Relaxed structures from a DFT study of an adlayer of CH3C on Mo(110)

They can include metastable forms and reference structures, such as a clean host or a free molecule. Learned potentials proposed many of the starting structures, and made any amorphous part.

A slab (C2H3Mo64), relaxed in rev-vdW-DF2 with the first 32 atoms held:
69
Lattice="10.9074 0 0 -3.6358 10.2836 0 0 0 25" pbc="T T F"
Mo 0 0 6
Mo 2.727 0 6
Mo 5.454 0 6
Mo 8.181 0 6
Mo -0.909 2.571 6
Mo 1.818 2.571 6
Mo 4.545 2.571 6
Mo 7.272 2.571 6
Mo -1.818 5.142 6
Mo 0.909 5.142 6
Mo 3.636 5.142 6
Mo 6.363 5.142 6
Mo -2.727 7.713 6
Mo 0 7.713 6
Mo 2.727 7.713 6
Mo 5.454 7.713 6
Mo 0.909 1.285 8.226
Mo 3.636 1.285 8.226
Mo 6.363 1.285 8.226
Mo 9.089 1.285 8.226
Mo 0 3.856 8.226
Mo 2.727 3.856 8.226
Mo 5.454 3.856 8.226
Mo 8.181 3.856 8.226
Mo -0.909 6.427 8.226
Mo 1.818 6.427 8.226
Mo 4.545 6.427 8.226
Mo 7.272 6.427 8.226
Mo -1.818 8.998 8.226
Mo 0.909 8.998 8.226
Mo 3.636 8.998 8.226
Mo 6.363 8.998 8.226
Mo 4.545 2.571 10.447
Mo 6.383 5.171 10.428
Mo -0.932 10.252 10.423
Mo 5.442 0.002 10.476
Mo 8.166 0.011 10.475
Mo 10.896 0.002 10.462
Mo -0.909 2.571 10.461
Mo 1.824 2.561 10.476
Mo 7.265 2.581 10.477
Mo -1.807 5.141 10.463
Mo 0.924 5.131 10.475
Mo 3.648 5.139 10.477
Mo -2.727 7.712 10.46
Mo 0.005 7.703 10.462
Mo 2.727 7.713 10.461
Mo 5.449 7.723 10.463
Mo 3.595 1.228 12.63
Mo 0.891 1.295 12.602
Mo 9.067 1.294 12.6
Mo 0.027 3.85 12.6
Mo 8.204 3.849 12.602
Mo 5.497 3.919 12.635
Mo -0.909 6.428 12.6
Mo 1.834 6.408 12.6
Mo 4.53 6.447 12.602
Mo 7.267 6.421 12.588
Mo -1.812 9.007 12.585
Mo 0.925 8.984 12.602
Mo 3.621 9.021 12.6
Mo 6.363 8.999 12.6
Mo 6.306 1.33 12.658
Mo 2.789 3.817 12.659
C 4.547 2.565 13.899
C 4.592 2.618 15.416
H 5.085 1.722 15.829
H 3.576 2.662 15.843
H 5.145 3.5 15.782

A slab (C4H6Mo64), relaxed in rev-vdW-DF2 with the first 32 atoms held:
74
Lattice="10.9074 0 0 -3.6358 10.2836 0 0 0 25" pbc="T T F"
Mo 0 0 6
Mo 2.727 0 6
Mo 5.454 0 6
Mo 8.181 0 6
Mo -0.909 2.571 6
Mo 1.818 2.571 6
Mo 4.545 2.571 6
Mo 7.272 2.571 6
Mo -1.818 5.142 6
Mo 0.909 5.142 6
Mo 3.636 5.142 6
Mo 6.363 5.142 6
Mo -2.727 7.713 6
Mo 0 7.713 6
Mo 2.727 7.713 6
Mo 5.454 7.713 6
Mo 0.909 1.285 8.226
Mo 3.636 1.285 8.226
Mo 6.363 1.285 8.226
Mo 9.089 1.285 8.226
Mo 0 3.856 8.226
Mo 2.727 3.856 8.226
Mo 5.454 3.856 8.226
Mo 8.181 3.856 8.226
Mo -0.909 6.427 8.226
Mo 1.818 6.427 8.226
Mo 4.545 6.427 8.226
Mo 7.272 6.427 8.226
Mo -1.818 8.998 8.226
Mo 0.909 8.998 8.226
Mo 3.636 8.998 8.226
Mo 6.363 8.998 8.226
Mo 5.459 0.035 10.437
Mo 1.818 2.571 10.447
Mo 9.082 5.104 10.432
Mo 3.643 5.18 10.432
Mo 0 7.713 10.447
Mo 7.266 10.249 10.437
Mo 2.727 0 10.493
Mo 8.181 0 10.463
Mo -0.899 2.551 10.477
Mo 4.536 2.591 10.477
Mo 7.271 2.57 10.462
Mo 0.909 5.142 10.491
Mo 6.363 5.142 10.462
Mo -2.718 7.692 10.477
Mo 2.717 7.732 10.477
Mo 5.455 7.714 10.462
Mo 0.885 1.232 12.644
Mo 6.333 1.277 12.585
Mo 9.078 1.292 12.605
Mo 5.461 3.848 12.606
Mo 2.749 3.91 12.639
Mo 8.209 3.864 12.582
Mo -0.93 6.374 12.639
Mo 4.517 6.419 12.582
Mo 7.265 6.435 12.606
Mo 3.648 8.992 12.605
Mo 6.393 9.007 12.585
Mo 0.933 9.052 12.643
Mo 3.585 1.329 12.653
Mo 0.047 3.812 12.652
Mo 1.771 6.471 12.653
Mo -1.767 8.954 12.653
C 1.822 2.576 13.922
C -0.008 7.711 13.922
C 1.785 2.516 15.437
C 0.028 7.771 15.437
H 1.183 1.667 15.803
H -0.98 7.949 15.85
H 0.685 8.579 15.803
H 2.801 2.409 15.855
H 1.35 3.437 15.861
H 0.396 6.824 15.865

A slab (C4H6Mo64), relaxed in rev-vdW-DF2 with the first 32 atoms held:
74
Lattice="10.9074 0 0 -3.6358 10.2836 0 0 0 25" pbc="T T F"
Mo 0 0 6
Mo 2.727 0 6
Mo 5.454 0 6
Mo 8.181 0 6
Mo -0.909 2.571 6
Mo 1.818 2.571 6
Mo 4.545 2.571 6
Mo 7.272 2.571 6
Mo -1.818 5.142 6
Mo 0.909 5.142 6
Mo 3.636 5.142 6
Mo 6.363 5.142 6
Mo -2.727 7.713 6
Mo 0 7.713 6
Mo 2.727 7.713 6
Mo 5.454 7.713 6
Mo 0.909 1.285 8.226
Mo 3.636 1.285 8.226
Mo 6.363 1.285 8.226
Mo 9.089 1.285 8.226
Mo 0 3.856 8.226
Mo 2.727 3.856 8.226
Mo 5.454 3.856 8.226
Mo 8.181 3.856 8.226
Mo -0.909 6.427 8.226
Mo 1.818 6.427 8.226
Mo 4.545 6.427 8.226
Mo 7.272 6.427 8.226
Mo -1.818 8.998 8.226
Mo 0.909 8.998 8.226
Mo 3.636 8.998 8.226
Mo 6.363 8.998 8.226
Mo -0.001 -0.001 10.448
Mo 1.816 2.568 10.388
Mo 3.635 5.141 10.448
Mo 5.452 7.71 10.388
Mo 2.724 0.001 10.477
Mo 5.454 0.001 10.461
Mo 8.183 -0.001 10.476
Mo -0.908 2.569 10.476
Mo 4.543 2.573 10.476
Mo 7.272 2.571 10.484
Mo -1.818 5.142 10.461
Mo 0.911 5.141 10.476
Mo 6.36 5.142 10.477
Mo -2.728 7.715 10.476
Mo 0 7.713 10.483
Mo 2.728 7.71 10.477
Mo 0.949 1.343 12.624
Mo 3.661 1.273 12.605
Mo 6.375 1.302 12.599
Mo 2.69 3.805 12.622
Mo 8.172 3.845 12.598
Mo -0.021 3.876 12.605
Mo -0.897 6.444 12.599
Mo 7.297 6.414 12.605
Mo 4.585 6.484 12.624
Mo 6.326 8.947 12.622
Mo 0.901 8.987 12.598
Mo 3.615 9.018 12.605
Mo 9.143 1.253 12.661
Mo 5.405 3.896 12.661
Mo 1.871 6.395 12.661
Mo -1.866 9.037 12.661
C 3.635 5.139 13.904
C -3.634 10.279 13.904
C 0.044 0.045 15.42
C 3.674 5.192 15.42
H 9.934 0.075 15.846
H 0.586 0.932 15.79
H 4.149 4.287 15.836
H 2.657 5.253 15.843
H 4.241 6.064 15.79
H -3.09 9.437 15.832

A slab (C4H6Mo64), relaxed in rev-vdW-DF2 with the first 32 atoms held:
74
Lattice="10.9074 0 0 -3.6358 10.2836 0 0 0 25" pbc="T T F"
Mo 0 0 6
Mo 2.727 0 6
Mo 5.454 0 6
Mo 8.181 0 6
Mo -0.909 2.571 6
Mo 1.818 2.571 6
Mo 4.545 2.571 6
Mo 7.272 2.571 6
Mo -1.818 5.142 6
Mo 0.909 5.142 6
Mo 3.636 5.142 6
Mo 6.363 5.142 6
Mo -2.727 7.713 6
Mo 0 7.713 6
Mo 2.727 7.713 6
Mo 5.454 7.713 6
Mo 0.909 1.285 8.226
Mo 3.636 1.285 8.226
Mo 6.363 1.285 8.226
Mo 9.089 1.285 8.226
Mo 0 3.856 8.226
Mo 2.727 3.856 8.226
Mo 5.454 3.856 8.226
Mo 8.181 3.856 8.226
Mo -0.909 6.427 8.226
Mo 1.818 6.427 8.226
Mo 4.545 6.427 8.226
Mo 7.272 6.427 8.226
Mo -1.818 8.998 8.226
Mo 0.909 8.998 8.226
Mo 3.636 8.998 8.226
Mo 6.363 8.998 8.226
Mo 5.454 0 10.447
Mo 1.811 2.533 10.432
Mo 7.278 2.609 10.432
Mo 3.636 5.142 10.447
Mo -0.006 7.678 10.436
Mo 5.459 7.748 10.437
Mo -0.001 -0.001 10.462
Mo 8.171 0.02 10.477
Mo -0.909 2.571 10.462
Mo 4.545 2.571 10.49
Mo -1.817 5.143 10.462
Mo 0.918 5.122 10.477
Mo 6.353 5.161 10.477
Mo -2.727 7.713 10.463
Mo 2.727 7.713 10.493
Mo -0.899 10.264 10.477
Mo 0.938 1.294 12.582
Mo 6.384 1.339 12.639
Mo 9.097 1.278 12.605
Mo 2.706 3.803 12.639
Mo 8.153 3.849 12.582
Mo -0.007 3.865 12.606
Mo -0.879 6.436 12.585
Mo 7.283 6.421 12.605
Mo 4.569 6.481 12.643
Mo 0.885 8.946 12.643
Mo -1.829 9.005 12.605
Mo 6.333 8.99 12.585
Mo 3.684 1.242 12.653
Mo 5.407 3.901 12.653
Mo 1.868 6.384 12.653
Mo 3.587 9.042 12.652
C 3.627 5.14 13.921
C 1.833 10.279 13.922
C 3.661 5.198 15.437
C 1.817 10.229 15.438
H 2.651 5.36 15.849
H 4.307 6.012 15.806
H 1.066 9.516 15.819
H 2.8 9.919 15.832
H 5.222 0.934 15.87
H 4.042 4.254 15.863

A slab (C4H6Mo64), relaxed in rev-vdW-DF2 with the first 32 atoms held:
74
Lattice="10.9074 0 0 -3.6358 10.2836 0 0 0 25" pbc="T T F"
Mo 0 0 6
Mo 2.727 0 6
Mo 5.454 0 6
Mo 8.181 0 6
Mo -0.909 2.571 6
Mo 1.818 2.571 6
Mo 4.545 2.571 6
Mo 7.272 2.571 6
Mo -1.818 5.142 6
Mo 0.909 5.142 6
Mo 3.636 5.142 6
Mo 6.363 5.142 6
Mo -2.727 7.713 6
Mo 0 7.713 6
Mo 2.727 7.713 6
Mo 5.454 7.713 6
Mo 0.909 1.285 8.226
Mo 3.636 1.285 8.226
Mo 6.363 1.285 8.226
Mo 9.089 1.285 8.226
Mo 0 3.856 8.226
Mo 2.727 3.856 8.226
Mo 5.454 3.856 8.226
Mo 8.181 3.856 8.226
Mo -0.909 6.427 8.226
Mo 1.818 6.427 8.226
Mo 4.545 6.427 8.226
Mo 7.272 6.427 8.226
Mo -1.818 8.998 8.226
Mo 0.909 8.998 8.226
Mo 3.636 8.998 8.226
Mo 6.363 8.998 8.226
Mo 7.272 2.571 10.384
Mo -1.818 5.143 10.448
Mo 0 7.713 10.392
Mo 1.817 10.282 10.448
Mo 0 0 10.461
Mo 2.73 0 10.477
Mo 8.179 0.001 10.476
Mo 1.818 2.571 10.484
Mo 4.546 2.569 10.476
Mo 9.997 2.572 10.475
Mo 0.906 5.142 10.477
Mo 3.636 5.142 10.461
Mo 6.365 5.141 10.476
Mo -2.725 7.71 10.477
Mo 2.726 7.715 10.477
Mo 5.454 7.713 10.483
Mo 0.917 1.3 12.598
Mo 6.401 1.339 12.621
Mo 9.112 1.27 12.605
Mo 2.718 3.842 12.598
Mo 8.142 3.802 12.621
Mo 5.431 3.872 12.605
Mo 1.842 6.41 12.604
Mo 4.556 6.441 12.598
Mo -0.871 6.481 12.625
Mo 0.871 8.944 12.625
Mo -1.842 9.016 12.604
Mo 6.351 8.985 12.598
Mo 3.686 1.248 12.661
Mo -0.051 3.894 12.661
Mo 7.324 6.393 12.662
Mo 3.584 9.033 12.662
C 5.457 0.006 13.904
C 9.086 5.137 13.904
C -1.791 5.187 15.42
C 1.785 10.241 15.42
H 5.002 0.89 15.838
H -1.362 4.262 15.841
H 8.099 5.296 15.833
H -1.187 6.031 15.794
H 1.17 9.405 15.793
H 2.799 10.121 15.837

A slab (C8H12Mo64), relaxed in rev-vdW-DF2 with the first 32 atoms held:
84
Lattice="10.9074 0 0 -3.6358 10.2836 0 0 0 25" pbc="T T F"
Mo 0 0 6
Mo 2.727 0 6
Mo 5.454 0 6
Mo 8.181 0 6
Mo -0.909 2.571 6
Mo 1.818 2.571 6
Mo 4.545 2.571 6
Mo 7.272 2.571 6
Mo -1.818 5.142 6
Mo 0.909 5.142 6
Mo 3.636 5.142 6
Mo 6.363 5.142 6
Mo -2.727 7.713 6
Mo 0 7.713 6
Mo 2.727 7.713 6
Mo 5.454 7.713 6
Mo 0.909 1.285 8.226
Mo 3.636 1.285 8.226
Mo 6.363 1.285 8.226
Mo 9.089 1.285 8.226
Mo 0 3.856 8.226
Mo 2.727 3.856 8.226
Mo 5.454 3.856 8.226
Mo 8.181 3.856 8.226
Mo -0.909 6.427 8.226
Mo 1.818 6.427 8.226
Mo 4.545 6.427 8.226
Mo 7.272 6.427 8.226
Mo -1.818 8.998 8.226
Mo 0.909 8.998 8.226
Mo 3.636 8.998 8.226
Mo 6.363 8.998 8.226
Mo 0.001 0.001 10.447
Mo 1.818 2.571 10.41
Mo 7.272 2.571 10.4
Mo -1.817 5.143 10.447
Mo 3.635 5.141 10.447
Mo 0 7.713 10.41
Mo 5.454 7.713 10.4
Mo 1.817 10.283 10.447
Mo 2.727 0 10.498
Mo 8.181 0 10.496
Mo -0.909 2.57 10.497
Mo 4.545 2.572 10.497
Mo 0.909 5.142 10.498
Mo 6.363 5.142 10.496
Mo -2.727 7.712 10.497
Mo 2.727 7.713 10.497
Mo 0.941 1.333 12.64
Mo 3.681 1.251 12.648
Mo 6.397 1.331 12.636
Mo 9.133 1.257 12.648
Mo 2.694 3.809 12.64
Mo 8.147 3.811 12.636
Mo -0.045 3.891 12.648
Mo 5.411 3.884 12.647
Mo 1.863 6.393 12.648
Mo 7.315 6.399 12.648
Mo -0.876 6.475 12.64
Mo 4.579 6.473 12.636
Mo -1.863 9.033 12.648
Mo 0.877 8.95 12.64
Mo 3.592 9.026 12.648
Mo 6.328 8.953 12.636
C 5.452 0.01 13.918
C 3.644 5.145 13.918
C 9.087 5.135 13.918
C 7.268 10.277 13.918
C 0.04 0.046 15.435
C 3.605 5.09 15.435
C -1.775 5.187 15.435
C 1.769 10.244 15.435
H 4.891 0.847 15.844
H 0.619 0.91 15.803
H 2.967 4.267 15.802
H -1.184 6.044 15.802
H 1.233 9.352 15.803
H 9.932 0.121 15.86
H -1.323 4.27 15.85
H 4.615 4.938 15.853
H 8.118 5.276 15.861
H 3.211 6.029 15.858
H -3.131 9.419 15.85
H 2.785 10.224 15.866

A slab (C8H12Mo64), relaxed in rev-vdW-DF2 with the first 32 atoms held:
84
Lattice="10.9074 0 0 -3.6358 10.2836 0 0 0 25" pbc="T T F"
Mo 0 0 6
Mo 2.727 0 6
Mo 5.454 0 6
Mo 8.181 0 6
Mo -0.909 2.571 6
Mo 1.818 2.571 6
Mo 4.545 2.571 6
Mo 7.272 2.571 6
Mo -1.818 5.142 6
Mo 0.909 5.142 6
Mo 3.636 5.142 6
Mo 6.363 5.142 6
Mo -2.727 7.713 6
Mo 0 7.713 6
Mo 2.727 7.713 6
Mo 5.454 7.713 6
Mo 0.909 1.285 8.226
Mo 3.636 1.285 8.226
Mo 6.363 1.285 8.226
Mo 9.089 1.285 8.226
Mo 0 3.856 8.226
Mo 2.727 3.856 8.226
Mo 5.454 3.856 8.226
Mo 8.181 3.856 8.226
Mo -0.909 6.427 8.226
Mo 1.818 6.427 8.226
Mo 4.545 6.427 8.226
Mo 7.272 6.427 8.226
Mo -1.818 8.998 8.226
Mo 0.909 8.998 8.226
Mo 3.636 8.998 8.226
Mo 6.363 8.998 8.226
Mo 0 -0.001 10.447
Mo 5.453 -0.001 10.447
Mo 1.816 2.568 10.405
Mo 7.272 2.571 10.4
Mo -1.817 5.143 10.447
Mo 3.635 5.141 10.447
Mo 0 7.713 10.41
Mo 5.452 7.71 10.405
Mo 2.727 0 10.498
Mo 8.181 0 10.496
Mo -0.909 2.57 10.497
Mo 4.545 2.571 10.496
Mo 0.909 5.142 10.498
Mo 6.362 5.142 10.497
Mo -2.727 7.712 10.498
Mo 2.727 7.713 10.498
Mo 0.944 1.336 12.639
Mo 3.683 1.257 12.649
Mo 6.398 1.336 12.636
Mo 9.135 1.26 12.647
Mo 2.698 3.813 12.637
Mo 8.151 3.814 12.635
Mo -0.04 3.894 12.647
Mo 5.415 3.89 12.648
Mo 1.867 6.399 12.648
Mo 7.321 6.402 12.648
Mo -0.873 6.478 12.64
Mo 4.582 6.477 12.639
Mo -1.861 9.035 12.649
Mo 0.878 8.956 12.64
Mo 3.594 9.032 12.647
Mo 6.332 8.956 12.637
C 5.47 0.003 13.918
C 10.903 0.001 13.918
C -1.816 5.136 13.918
C 3.634 5.14 13.918
C 0.04 0.065 15.434
C -1.775 5.188 15.435
C 3.673 5.205 15.434
C 1.805 10.231 15.435
H 0.637 0.92 15.795
H -1.177 6.041 15.803
H 4.273 6.058 15.797
H 1.095 9.472 15.808
H 2.8 9.98 15.841
H 9.934 0.164 15.858
H 5.145 0.919 15.866
H -1.332 4.268 15.852
H 4.11 4.287 15.861
H 2.657 5.313 15.853
H 8.118 5.286 15.858
H -3.15 9.431 15.857

A slab (C8H12Mo64), relaxed in rev-vdW-DF2 with the first 32 atoms held:
84
Lattice="10.9074 0 0 -3.6358 10.2836 0 0 0 25" pbc="T T F"
Mo 0 0 6
Mo 2.727 0 6
Mo 5.454 0 6
Mo 8.181 0 6
Mo -0.909 2.571 6
Mo 1.818 2.571 6
Mo 4.545 2.571 6
Mo 7.272 2.571 6
Mo -1.818 5.142 6
Mo 0.909 5.142 6
Mo 3.636 5.142 6
Mo 6.363 5.142 6
Mo -2.727 7.713 6
Mo 0 7.713 6
Mo 2.727 7.713 6
Mo 5.454 7.713 6
Mo 0.909 1.285 8.226
Mo 3.636 1.285 8.226
Mo 6.363 1.285 8.226
Mo 9.089 1.285 8.226
Mo 0 3.856 8.226
Mo 2.727 3.856 8.226
Mo 5.454 3.856 8.226
Mo 8.181 3.856 8.226
Mo -0.909 6.427 8.226
Mo 1.818 6.427 8.226
Mo 4.545 6.427 8.226
Mo 7.272 6.427 8.226
Mo -1.818 8.998 8.226
Mo 0.909 8.998 8.226
Mo 3.636 8.998 8.226
Mo 6.363 8.998 8.226
Mo 8.194 0.022 10.445
Mo 1.818 2.571 10.448
Mo 7.272 2.571 10.446
Mo 6.349 5.119 10.446
Mo 3.649 5.165 10.446
Mo -2.727 7.713 10.448
Mo 2.727 7.713 10.446
Mo 1.805 10.262 10.445
Mo 2.738 0.019 10.452
Mo -0.909 2.573 10.496
Mo 4.544 2.569 10.494
Mo 0.898 5.124 10.452
Mo -1.807 5.16 10.452
Mo 0 7.711 10.496
Mo 5.454 7.715 10.494
Mo 7.261 10.265 10.452
Mo 0.857 1.262 12.643
Mo 3.595 1.277 12.646
Mo 6.311 1.26 12.638
Mo 9.045 1.284 12.644
Mo 0.043 3.86 12.648
Mo 2.778 3.876 12.639
Mo 5.495 3.861 12.642
Mo 8.233 3.886 12.643
Mo -0.952 6.423 12.648
Mo 1.766 6.398 12.643
Mo 4.503 6.422 12.643
Mo 7.221 6.408 12.639
Mo -1.766 9.022 12.643
Mo 0.953 8.999 12.644
Mo 3.687 9.024 12.638
Mo 6.403 9.007 12.646
C 1.831 2.571 13.923
C 7.266 2.566 13.917
C 2.737 7.715 13.917
C 8.179 7.706 13.923
C 1.783 2.497 15.437
C 7.318 2.638 15.432
C 2.687 7.643 15.432
C -2.676 7.777 15.437
H 1.139 1.673 15.792
H 7.929 3.486 15.786
H 2.055 6.81 15.787
H -2.081 8.636 15.792
H 7.751 1.716 15.858
H 2.791 2.333 15.857
H 6.307 2.757 15.857
H 1.392 3.434 15.87
H -2.225 6.864 15.862
H 3.696 7.496 15.854
H 7.218 7.876 15.865
H 2.279 8.575 15.861

A slab (C8H12Mo64), relaxed in rev-vdW-DF2 with the first 32 atoms held:
84
Lattice="10.9074 0 0 -3.6358 10.2836 0 0 0 25" pbc="T T F"
Mo 0 0 6
Mo 2.727 0 6
Mo 5.454 0 6
Mo 8.181 0 6
Mo -0.909 2.571 6
Mo 1.818 2.571 6
Mo 4.545 2.571 6
Mo 7.272 2.571 6
Mo -1.818 5.142 6
Mo 0.909 5.142 6
Mo 3.636 5.142 6
Mo 6.363 5.142 6
Mo -2.727 7.713 6
Mo 0 7.713 6
Mo 2.727 7.713 6
Mo 5.454 7.713 6
Mo 0.909 1.285 8.226
Mo 3.636 1.285 8.226
Mo 6.363 1.285 8.226
Mo 9.089 1.285 8.226
Mo 0 3.856 8.226
Mo 2.727 3.856 8.226
Mo 5.454 3.856 8.226
Mo 8.181 3.856 8.226
Mo -0.909 6.427 8.226
Mo 1.818 6.427 8.226
Mo 4.545 6.427 8.226
Mo 7.272 6.427 8.226
Mo -1.818 8.998 8.226
Mo 0.909 8.998 8.226
Mo 3.636 8.998 8.226
Mo 6.363 8.998 8.226
Mo 2.74 0.022 10.444
Mo 8.194 0.022 10.444
Mo 1.818 2.571 10.447
Mo 7.271 2.571 10.447
Mo -2.727 7.713 10.447
Mo 2.727 7.713 10.447
Mo 1.805 10.262 10.444
Mo 7.259 10.262 10.444
Mo -0.91 2.571 10.495
Mo 4.544 2.571 10.495
Mo 0.898 5.123 10.453
Mo 6.352 5.123 10.453
Mo -1.807 5.161 10.453
Mo 3.647 5.161 10.453
Mo 0 7.712 10.495
Mo 5.454 7.712 10.495
Mo 0.86 1.261 12.638
Mo 3.597 1.281 12.644
Mo 6.314 1.261 12.638
Mo 9.051 1.281 12.644
Mo 0.046 3.861 12.646
Mo 2.781 3.881 12.644
Mo 5.5 3.861 12.646
Mo 8.235 3.881 12.644
Mo -0.956 6.422 12.646
Mo 1.764 6.402 12.644
Mo 4.498 6.422 12.646
Mo 7.217 6.402 12.644
Mo -1.769 9.023 12.638
Mo 0.948 9.002 12.643
Mo 3.685 9.022 12.638
Mo 6.401 9.002 12.644
C 1.813 2.566 13.92
C 7.262 2.569 13.92
C -2.715 7.713 13.92
C 2.736 7.714 13.92
C 1.86 2.633 15.435
C 7.307 2.636 15.435
C 2.689 7.646 15.435
C 8.148 7.645 15.435
H 2.489 3.466 15.794
H 7.959 3.451 15.795
H 2.044 6.824 15.793
H 7.486 6.837 15.794
H 2.269 1.701 15.861
H 7.686 1.692 15.864
H 0.85 2.775 15.856
H 6.3 2.809 15.852
H -1.754 7.458 15.851
H 3.696 7.484 15.854
H 2.298 8.585 15.864
H 7.782 8.592 15.866

A slab (C12H18Mo64), relaxed in rev-vdW-DF2 with the first 32 atoms held:
94
Lattice="10.9074 0 0 -3.6358 10.2836 0 0 0 25" pbc="T T F"
Mo 0 0 6
Mo 2.727 0 6
Mo 5.454 0 6
Mo 8.181 0 6
Mo -0.909 2.571 6
Mo 1.818 2.571 6
Mo 4.545 2.571 6
Mo 7.272 2.571 6
Mo -1.818 5.142 6
Mo 0.909 5.142 6
Mo 3.636 5.142 6
Mo 6.363 5.142 6
Mo -2.727 7.713 6
Mo 0 7.713 6
Mo 2.727 7.713 6
Mo 5.454 7.713 6
Mo 0.909 1.285 8.226
Mo 3.636 1.285 8.226
Mo 6.363 1.285 8.226
Mo 9.089 1.285 8.226
Mo 0 3.856 8.226
Mo 2.727 3.856 8.226
Mo 5.454 3.856 8.226
Mo 8.181 3.856 8.226
Mo -0.909 6.427 8.226
Mo 1.818 6.427 8.226
Mo 4.545 6.427 8.226
Mo 7.272 6.427 8.226
Mo -1.818 8.998 8.226
Mo 0.909 8.998 8.226
Mo 3.636 8.998 8.226
Mo 6.363 8.998 8.226
Mo 2.74 0.023 10.419
Mo 1.798 2.562 10.433
Mo 4.555 2.589 10.436
Mo 0.912 5.15 10.419
Mo 8.167 7.686 10.408
Mo 4.545 10.272 10.419
Mo -0.908 2.567 10.478
Mo 7.28 2.57 10.5
Mo -1.802 5.146 10.468
Mo 6.352 5.121 10.456
Mo 3.625 5.151 10.473
Mo -0.003 7.711 10.51
Mo 2.72 7.712 10.495
Mo 5.463 7.729 10.453
Mo -3.629 10.274 10.502
Mo 1.826 10.275 10.453
Mo 3.646 1.318 12.598
Mo 6.353 1.284 12.64
Mo 2.695 3.836 12.628
Mo 0.013 3.885 12.643
Mo -0.927 6.418 12.639
Mo 7.242 6.378 12.617
Mo 6.366 8.966 12.646
Mo 9.134 1.197 12.667
Mo 0.934 1.289 12.685
Mo 8.189 3.81 12.73
Mo 5.429 3.927 12.685
Mo 1.796 6.436 12.716
Mo 4.562 6.455 12.7
Mo -1.823 8.998 12.665
Mo 3.651 9.016 12.657
Mo 0.875 9.053 12.679
C 8.169 7.672 13.943
C 2.699 0.05 13.964
C -0.704 2.446 13.955
C 6.787 2.841 13.978
C 3.749 4.998 13.965
C 2.359 8.026 13.979
C 8.046 7.491 15.438
C 2.786 0.198 15.465
C -0.674 2.392 15.47
C 6.825 2.657 15.479
C 3.751 5.028 15.478
C 2.376 8.084 15.491
H 7.424 6.619 15.71
H 3.425 1.047 15.771
H 7.209 1.664 15.77
H 0.358 2.237 15.829
H 1.817 8.97 15.838
H 1.786 0.36 15.903
H 9.617 1.569 15.875
H 5.811 2.748 15.905
H -1.034 3.333 15.919
H 4.277 4.145 15.876
H 2.728 5.011 15.89
H 4.263 5.919 15.883
H -1.868 7.346 15.899
H 3.4 8.17 15.895
H 7.59 8.382 15.906
H -0.438 9.569 15.929
H 7.457 3.415 15.975
H 1.905 7.199 15.952

A slab (C12H18Mo64), relaxed in rev-vdW-DF2 with the first 32 atoms held:
94
Lattice="10.9074 0 0 -3.6358 10.2836 0 0 0 25" pbc="T T F"
Mo 0 0 6
Mo 2.727 0 6
Mo 5.454 0 6
Mo 8.181 0 6
Mo -0.909 2.571 6
Mo 1.818 2.571 6
Mo 4.545 2.571 6
Mo 7.272 2.571 6
Mo -1.818 5.142 6
Mo 0.909 5.142 6
Mo 3.636 5.142 6
Mo 6.363 5.142 6
Mo -2.727 7.713 6
Mo 0 7.713 6
Mo 2.727 7.713 6
Mo 5.454 7.713 6
Mo 0.909 1.285 8.226
Mo 3.636 1.285 8.226
Mo 6.363 1.285 8.226
Mo 9.089 1.285 8.226
Mo 0 3.856 8.226
Mo 2.727 3.856 8.226
Mo 5.454 3.856 8.226
Mo 8.181 3.856 8.226
Mo -0.909 6.427 8.226
Mo 1.818 6.427 8.226
Mo 4.545 6.427 8.226
Mo 7.272 6.427 8.226
Mo -1.818 8.998 8.226
Mo 0.909 8.998 8.226
Mo 3.636 8.998 8.226
Mo 6.363 8.998 8.226
Mo 0.016 0.026 10.437
Mo 7.256 2.547 10.44
Mo 1.804 2.581 10.401
Mo 3.618 5.119 10.44
Mo 9.077 5.15 10.391
Mo 0.019 7.736 10.437
Mo 5.466 7.703 10.391
Mo 1.832 10.274 10.401
Mo 2.733 0.009 10.487
Mo 4.538 2.562 10.486
Mo 9.982 2.586 10.5
Mo 6.357 5.134 10.513
Mo 0.891 5.152 10.498
Mo -2.721 7.721 10.507
Mo 2.746 7.702 10.501
Mo 4.56 10.27 10.498
Mo 0.913 1.315 12.619
Mo 3.634 1.283 12.599
Mo 6.355 1.251 12.617
Mo 2.697 3.837 12.617
Mo -0.051 3.889 12.648
Mo 0.936 9.012 12.619
Mo 3.684 8.961 12.648
Mo 9.089 1.284 12.704
Mo 5.436 3.831 12.705
Mo 8.161 3.861 12.691
Mo -0.92 6.446 12.676
Mo 1.817 6.426 12.704
Mo 4.555 6.41 12.691
Mo 7.27 6.425 12.693
Mo -1.802 9.02 12.703
Mo 6.384 8.994 12.676
C 0.006 0.045 13.984
C 7.258 2.519 13.984
C -1.793 5.134 14.027
C 3.59 5.112 13.984
C 0.038 7.734 13.984
C 5.441 7.732 14.027
C 0.153 0.246 15.475
C 7.089 2.291 15.47
C 3.432 4.876 15.469
C -1.724 5.127 15.533
C 5.413 7.793 15.534
C 0.179 7.942 15.475
H 0.731 1.155 15.72
H 6.474 1.4 15.689
H 2.794 4.001 15.689
H 0.842 8.79 15.72
H -0.7 4.885 15.875
H -0.801 8.147 15.943
H 4.842 8.676 15.877
H -2.961 9.676 15.944
H 10.075 0.336 15.965
H 8.066 2.145 15.965
H 6.597 3.154 15.953
H 8.502 4.394 15.988
H 4.409 4.696 15.953
H 2.972 5.75 15.965
H -1.971 6.118 15.951
H 4.952 6.904 15.987
H 0.593 7.043 15.965
H 6.43 7.893 15.951
